Relaxed structures: I41/amd YSi2(001) on Pm-3m VRh3(100)

1 cell of YSi2(001) on 1 of VRh3(100), with [100] along [010]; the film is strained by −4.6% and −4.6% in the plane and +6.0% along its normal. The learned potential PET-MAD placed the film on the substrate, for up to three pairs of terminations. DFT then relaxed up to 6 Å on each side of the interface, with the rest of the substrate held and the rest of the film rigid, and the same atoms of each slab alone.

The interface (12 Rh, 8 Si, 4 V and 4 Y atoms), relaxed in r2SCAN+rVV10:
28
Lattice="3.7693 0 0 0 3.7693 0 0 0 43.2" pbc="T T F"
Rh 1.877 1.884 7.522
V 0.008 3.767 7.727
Rh 3.768 1.882 9.414
Rh 1.883 3.768 9.414
Rh 1.883 1.884 11.314
V 0.001 3.769 11.389
Rh 1.885 0 13.194
Rh 0 1.885 13.194
V 0 0 15.078
Rh 1.885 1.885 15.078
Rh 1.885 0 16.933
Rh 0 1.885 16.936
Rh 1.885 1.884 18.805
V 0.001 3.769 18.886
Rh 1.885 0 20.683
Rh 0.001 1.884 20.708
Si 1.885 1.884 22.059
Y 0.001 3.769 23.357
Si 1.886 1.884 24.467
Si 0.001 1.884 25.831
Y 1.886 3.768 27.087
Si 0.001 1.883 28.318
Si 0.005 0 29.693
Y 1.889 1.885 30.878
Si 0.002 0 32.089
Si 1.886 3.767 33.434
Y 0 1.881 34.597
Si 1.882 3.764 35.762

The slab of Pm-3m VRh3(100) alone (12 Rh and 4 V atoms), relaxed in r2SCAN+rVV10:
16
Lattice="3.7693 0 0 0 3.7693 0 0 0 26.88" pbc="T T F"
Rh 1.877 1.884 6.912
V 0.008 3.767 7.118
Rh 3.768 1.882 8.804
Rh 1.883 3.768 8.805
Rh 1.883 1.884 10.705
V 0.001 3.769 10.779
Rh 1.885 0 12.584
Rh 0 1.885 12.584
V 0 0 14.469
Rh 1.885 1.885 14.469
Rh 1.884 0 16.324
Rh 0 1.884 16.324
Rh 1.884 1.885 18.206
V 0.003 0 18.315
Rh 1.886 0 19.995
Rh 0.001 1.885 19.995

The strained slab of I41/amd YSi2(001) alone (8 Si and 4 Y atoms), relaxed in r2SCAN+rVV10:
12
Lattice="3.7693 0 0 0 3.7693 0 0 0 26.88" pbc="T T F"
Si 1.89 1.88 6.587
Y 0.005 3.765 7.748
Si 1.89 1.88 8.898
Si 0.006 1.88 10.272
Y 1.891 3.765 11.529
Si 0.005 1.881 12.753
Si 0.009 3.767 14.128
Y 1.893 1.883 15.313
Si 0.007 3.767 16.524
Si 1.89 3.765 17.869
Y 0.005 1.879 19.032
Si 1.887 3.762 20.197

The interface (12 Rh, 8 Si, 4 V and 4 Y atoms), relaxed in r2SCAN+rVV10:
28
Lattice="3.7693 0 0 0 3.7693 0 0 0 43.2" pbc="T T F"
Rh 0.001 1.886 7.563
Rh 1.887 3.769 7.563
V 0.004 0.001 9.251
Rh 1.881 1.884 9.338
Rh 1.882 0 11.22
Rh 3.769 1.884 11.221
V 0 0 13.061
Rh 1.885 1.885 13.061
Rh 1.885 0 14.946
Rh 0 1.885 14.946
V 0 0 16.743
Rh 1.884 1.885 16.84
Rh 1.885 0 18.744
Rh 0 1.885 18.745
V 0 0 20.436
Rh 1.885 1.885 20.663
Si 1.885 0 22.074
Y 0 1.885 23.291
Si 1.885 0 24.463
Si 0 0 25.811
Y 1.885 1.885 27.131
Si 0 0 28.352
Si 0.004 1.886 29.727
Y 1.888 0.002 30.912
Si 0.001 1.886 32.123
Si 1.884 1.884 33.469
Y 3.768 3.767 34.631
Si 1.881 1.881 35.796

The slab of Pm-3m VRh3(100) alone (12 Rh and 4 V atoms), relaxed in r2SCAN+rVV10:
16
Lattice="3.7693 0 0 0 3.7693 0 0 0 26.88" pbc="T T F"
Rh 0.001 1.886 6.913
Rh 1.887 3.769 6.913
V 0.004 0.001 8.601
Rh 1.881 1.884 8.689
Rh 1.882 0 10.571
Rh 3.769 1.884 10.571
V 0 0 12.411
Rh 1.885 1.885 12.411
Rh 1.885 0 14.296
Rh 0 1.885 14.296
V 0.003 3.767 16.102
Rh 1.885 1.885 16.177
Rh 1.885 0.001 18.105
Rh 3.766 1.884 18.104
V 0.018 3.759 19.722
Rh 1.858 1.899 19.99
